Relaxed structures: P3121 BeF2(10-11) on Fm-3m LiI(100)

3 cells of BeF2(10-11) on 5 of LiI(100), with [1-10-1] along [01-3]; the film is strained by +3.1% and −3.5% in the plane and +0.7% along its normal. The learned potential PET-MAD placed the film on the substrate, for up to three pairs of terminations. DFT then relaxed up to 6 Å on each side of the interface, with the rest of the substrate held and the rest of the film rigid, and the same atoms of each slab alone.

The interface (54 Be, 108 F, 35 I and 35 Li atoms), relaxed in r2SCAN+rVV10:
232
Lattice="4.2215 8.443 0 -8.443 4.2215 0 0 0 51.84" pbc="T T F"
I -2.106 2.107 6.725
I -6.327 6.328 6.725
I -2.106 6.328 6.725
I 2.116 6.328 6.725
I -2.106 10.55 6.725
Li -8.438 4.223 6.991
Li -4.216 4.223 6.991
Li 0.005 4.223 6.991
Li -4.216 8.444 6.991
Li 0.005 8.444 6.991
Li -2.097 2.118 9.654
Li -6.319 6.339 9.654
Li -2.097 6.339 9.654
Li 2.124 6.339 9.654
Li -2.097 10.561 9.654
I -8.44 4.219 9.785
I -4.218 4.219 9.785
I 0.003 4.219 9.785
I -4.218 8.441 9.785
I 0.003 8.441 9.785
Li 0 0 12.704
I -2.111 2.111 12.704
Li -4.221 4.221 12.704
Li 0 4.221 12.704
I -6.332 6.332 12.704
I -2.111 6.332 12.704
I 2.111 6.332 12.704
Li -4.221 8.443 12.704
Li 0 8.443 12.704
I -2.111 10.554 12.704
I 0 0 15.689
Li -2.111 2.111 15.689
I -4.221 4.221 15.689
I 0 4.221 15.689
Li -6.332 6.332 15.689
Li -2.111 6.332 15.689
Li 2.111 6.332 15.689
I -4.221 8.443 15.689
I 0 8.443 15.689
Li -2.111 10.554 15.689
Li 0 0 18.674
I -2.111 2.111 18.674
Li -4.221 4.221 18.674
Li 0 4.221 18.674
I -6.332 6.332 18.674
I -2.111 6.332 18.674
I 2.111 6.332 18.674
Li -4.221 8.443 18.674
Li 0 8.443 18.674
I -2.111 10.554 18.674
Li 2.136 6.294 21.51
Li -6.352 6.395 21.495
I -4.278 4.246 21.572
Li -2.141 6.35 21.6
I 0.026 8.42 21.575
Li -2.033 2.103 21.709
I 0.06 4.199 21.698
I -4.269 8.481 21.696
Li -2.183 10.553 21.682
I -8.436 4.218 21.76
Li -4.072 4.197 24.329
Li -0.071 8.489 24.329
I -2.142 6.264 24.407
I -2.163 2.044 24.594
I -1.957 10.67 24.645
Li -0.275 4.225 25.096
Li 0.053 0.112 25.153
I 1.793 6.433 25.174
I -6.183 6.498 25.197
Li -3.522 8.437 25.491
F -7.983 4.102 26.884
F -0.521 4.074 26.864
F -2.501 8.37 26.953
Be 1.01 6.769 27.556
Be -6.16 6.724 27.687
F -0.486 6.979 27.734
F -2.881 6.037 27.829
F -1.551 1.95 27.891
F -3.864 3.724 27.93
Be -2.019 7.352 27.915
F -4.405 10.308 27.851
Be -4.782 2.555 28.022
Be -0.549 3.159 28.028
F -5.287 7.969 27.974
F 1.853 7.987 28.004
Be -3.554 11.605 28.002
F -2.01 11.123 28.19
F 0.895 2.573 28.294
F -5.393 5.554 28.311
F 0.182 9.748 28.286
F 1.554 5.589 28.367
Be -3.908 5.183 28.536
Be -5.403 9.392 28.567
Be 1.728 9.408 28.555
F -0.985 3.864 29.364
F -2.241 7.915 29.363
F -3.881 12.244 29.386
F -3.626 5.163 30.053
F -5.07 9.412 30.074
F 1.959 9.433 30.082
Be -0.74 3.759 30.874
Be -2.123 7.941 30.882
Be -3.584 12.192 30.89
F -4.525 3.029 30.971
F -5.913 7.243 30.998
F 1.1 7.26 30.987
F 0.006 2.476 31.305
Be -3.59 4.252 31.298
F -6.816 4.886 31.277
F 0.247 4.885 31.295
Be -5.005 8.475 31.291
Be 2.022 8.478 31.295
F -1.171 9.111 31.282
F -2.812 10.918 31.312
F -1.404 6.676 31.385
F -3.53 8.042 31.538
F -2.13 3.807 31.584
F 3.483 8.037 31.605
Be -6.973 6.357 31.697
Be 0.075 6.351 31.71
Be -1.35 10.576 31.706
F -4.126 5.017 32.533
F -5.533 9.239 32.533
F 1.503 9.239 32.533
F -6.741 6.5 33.228
F 0.295 6.5 33.228
F -1.112 10.722 33.228
Be -3.866 5.06 34.06
Be -5.274 9.282 34.06
Be 1.762 9.282 34.06
F -7.625 4.347 34.155
F -0.589 4.347 34.155
F -1.996 8.568 34.155
F -1.493 2.006 34.393
F -2.901 6.227 34.393
F -4.308 10.449 34.393
F -3.113 3.81 34.535
Be -6.711 5.568 34.461
Be 0.325 5.568 34.461
F -4.52 8.031 34.535
F 2.516 8.031 34.535
Be -1.082 9.79 34.461
F -5.245 5.137 34.763
F 1.791 5.137 34.763
F 0.384 9.359 34.763
Be -1.641 3.461 34.865
Be -3.048 7.682 34.865
Be -4.455 11.904 34.865
F -7.241 6.324 35.697
F -0.205 6.324 35.697
F -1.613 10.545 35.697
F -1.413 3.586 36.392
F -2.82 7.807 36.392
F -4.227 12.029 36.392
Be -6.982 6.367 37.224
Be 0.054 6.367 37.224
Be -1.353 10.589 37.224
F -2.297 1.432 37.319
F -3.705 5.654 37.319
F -5.112 9.875 37.319
Be -1.383 2.654 37.624
F -4.609 3.313 37.557
Be -2.79 6.875 37.624
F -6.016 7.534 37.557
F 1.02 7.534 37.557
Be -4.197 11.096 37.624
F -6.228 5.117 37.699
F 0.808 5.117 37.699
F -0.6 9.338 37.699
F 0.083 2.223 37.926
F -1.324 6.444 37.926
F -2.731 10.666 37.926
Be -4.756 4.768 38.029
Be 2.28 4.768 38.029
Be 0.873 8.989 38.029
F -1.914 3.409 38.861
F -3.321 7.631 38.861
F 3.715 7.631 38.861
F -4.528 4.893 39.556
F -5.936 9.114 39.556
F 1.1 9.114 39.556
F -5.39 2.714 40.43
Be -1.64 3.458 40.382
F -6.797 6.935 40.43
F 0.238 6.935 40.43
Be -3.047 7.679 40.382
Be -4.454 11.901 40.382
F -7.724 4.622 40.716
F -0.688 4.622 40.716
F -2.095 8.844 40.716
Be -4.51 3.938 40.77
Be -5.917 8.16 40.77
Be 1.119 8.16 40.77
F -0.892 2.208 40.868
F -2.299 6.429 40.868
F -3.706 10.65 40.868
F -3.027 3.531 41.11
F -4.434 7.753 41.11
F 2.602 7.753 41.11
Be 0.595 1.86 41.201
Be -0.812 6.081 41.201
Be -2.219 10.303 41.201
F -5.072 4.653 42.014
F 1.964 4.653 42.014
F 0.557 8.874 42.014
F 0.866 2.039 42.69
F -0.541 6.261 42.69
F -1.948 10.482 42.69
Be -4.829 4.81 43.535
Be 2.207 4.81 43.535
Be 0.8 9.031 43.535
F -1.378 4.107 43.61
F -2.785 8.329 43.61
F -4.192 12.55 43.61
F -2.401 1.78 43.673
F -3.808 6.001 43.673
F -5.215 10.223 43.673
Be -2.516 3.236 43.854
Be -3.923 7.457 43.854
Be 3.113 7.457 43.854
F -3.938 3.645 44.076
Be -7.61 5.466 44.072
Be -0.574 5.466 44.072
F -5.345 7.867 44.076
F 1.691 7.867 44.076
Be -1.981 9.688 44.072
F -6.109 5.008 44.293
F 0.927 5.008 44.293
F -0.48 9.229 44.293
F 0.155 1.916 45.142
F -1.252 6.138 45.142
F -2.659 10.359 45.142

The strained slab of P3121 BeF2(10-11) alone (54 Be and 108 F atoms), relaxed in r2SCAN+rVV10:
162
Lattice="4.2215 8.443 0 -8.443 4.2215 0 0 0 32" pbc="T T F"
F -1.921 8.349 6.934
F -7.513 4.122 6.957
F -0.377 4.132 6.982
F -1.532 1.896 7.764
F -2.941 6.089 7.758
F -4.356 10.313 7.768
F 1.772 7.917 7.937
Be -0.578 3.15 8.007
F -3.864 3.683 7.963
Be -2.024 7.373 7.974
F -5.304 7.912 7.973
Be -3.425 11.585 7.991
Be -4.752 2.502 8.187
Be -6.168 6.716 8.208
Be 0.884 6.738 8.17
F -5.369 5.497 8.416
F -0.552 6.784 8.398
F 0.258 9.722 8.412
F -1.962 10.979 8.439
F 0.848 2.503 8.498
Be -3.835 5.149 8.516
F 1.662 5.523 8.467
Be -5.251 9.377 8.532
Be 1.798 9.38 8.508
F -1.114 3.749 9.384
F -2.522 7.946 9.38
F -3.935 12.17 9.385
F -3.525 5.152 10.033
F -4.912 9.368 10.042
F 2.105 9.371 10.026
F -4.509 3.034 10.935
Be -0.772 3.743 10.868
F -5.913 7.255 10.937
F 1.119 7.26 10.935
Be -2.18 7.955 10.864
Be -3.59 12.181 10.868
F -6.824 4.904 11.207
F 0.22 4.902 11.216
F -1.196 9.123 11.208
F 0.003 2.491 11.33
Be -3.563 4.247 11.281
F -1.398 6.706 11.322
Be -4.963 8.463 11.288
Be 2.066 8.471 11.279
F -2.809 10.933 11.33
F -2.125 3.797 11.639
F -3.528 8.006 11.648
F 3.502 8.019 11.643
Be -6.976 6.362 11.668
Be 0.066 6.361 11.668
Be -1.346 10.582 11.668
F -4.118 5.024 12.495
F -5.525 9.245 12.495
F 1.511 9.245 12.495
F -6.733 6.507 13.19
F 0.303 6.507 13.19
F -1.104 10.729 13.19
Be -3.859 5.067 14.022
Be -5.266 9.289 14.022
Be 1.77 9.289 14.022
F -7.617 4.354 14.116
F -0.581 4.354 14.116
F -1.989 8.575 14.116
F -1.486 2.013 14.355
Be -6.703 5.575 14.422
Be 0.333 5.575 14.422
F -2.893 6.234 14.355
Be -1.074 9.797 14.422
F -4.3 10.456 14.355
F -3.105 3.817 14.496
F -4.512 8.038 14.496
F 2.524 8.038 14.496
F -5.237 5.144 14.724
F 1.799 5.144 14.724
F 0.392 9.366 14.724
Be -1.633 3.468 14.827
Be -3.04 7.689 14.827
Be -4.447 11.911 14.827
F -7.233 6.331 15.658
F -0.198 6.331 15.658
F -1.605 10.552 15.658
F -1.405 3.592 16.353
F -2.812 7.814 16.353
F -4.219 12.035 16.353
Be -6.974 6.374 17.185
Be 0.062 6.374 17.185
Be -1.345 10.596 17.185
F -2.29 1.439 17.28
F -3.697 5.661 17.28
F -5.104 9.882 17.28
F -4.601 3.32 17.518
F -6.008 7.541 17.518
F 1.028 7.541 17.518
Be -1.375 2.66 17.586
Be -2.782 6.882 17.586
Be -4.189 11.103 17.586
F -6.22 5.123 17.66
F 0.816 5.123 17.66
F -0.592 9.345 17.66
F 0.091 2.23 17.888
F -1.316 6.451 17.888
F -2.723 10.673 17.888
Be -4.748 4.775 17.99
Be 2.288 4.775 17.99
Be 0.88 8.996 17.99
F -1.906 3.416 18.822
F -3.313 7.638 18.822
F 3.723 7.638 18.822
F -4.521 4.899 19.517
F -5.928 9.121 19.517
F 1.108 9.121 19.517
Be -1.632 3.465 20.343
Be -3.039 7.686 20.343
Be -4.446 11.908 20.343
F -5.382 2.721 20.391
F -6.79 6.942 20.391
F 0.246 6.942 20.391
Be -4.502 3.945 20.731
F -7.716 4.629 20.677
F -0.68 4.629 20.677
Be -5.909 8.167 20.731
Be 1.127 8.167 20.731
F -2.087 8.851 20.677
F -0.884 2.214 20.83
F -2.291 6.436 20.83
F -3.698 10.657 20.83
F -3.019 3.538 21.072
F -4.426 7.76 21.072
F 2.61 7.76 21.072
Be 0.603 1.867 21.162
Be -0.804 6.088 21.162
Be -2.211 10.31 21.162
F -5.064 4.66 21.976
F 1.972 4.66 21.976
F 0.565 8.881 21.976
F 0.874 2.046 22.651
F -0.533 6.268 22.651
F -1.94 10.489 22.651
Be -4.821 4.817 23.497
Be 2.215 4.817 23.497
Be 0.808 9.038 23.497
F -2.393 1.787 23.634
F -1.37 4.114 23.571
F -3.8 6.008 23.634
F -2.777 8.335 23.571
F -5.207 10.23 23.634
F -4.184 12.557 23.571
Be -2.508 3.243 23.816
Be -3.915 7.464 23.816
Be 3.121 7.464 23.816
F -3.93 3.652 24.037
Be -7.602 5.473 24.034
Be -0.566 5.473 24.034
F -5.337 7.874 24.037
F 1.699 7.874 24.037
Be -1.974 9.694 24.034
F -6.101 5.015 24.254
F 0.935 5.015 24.254
F -0.472 9.236 24.254
F 0.163 1.923 25.104
F -1.244 6.145 25.104
F -2.651 10.366 25.104
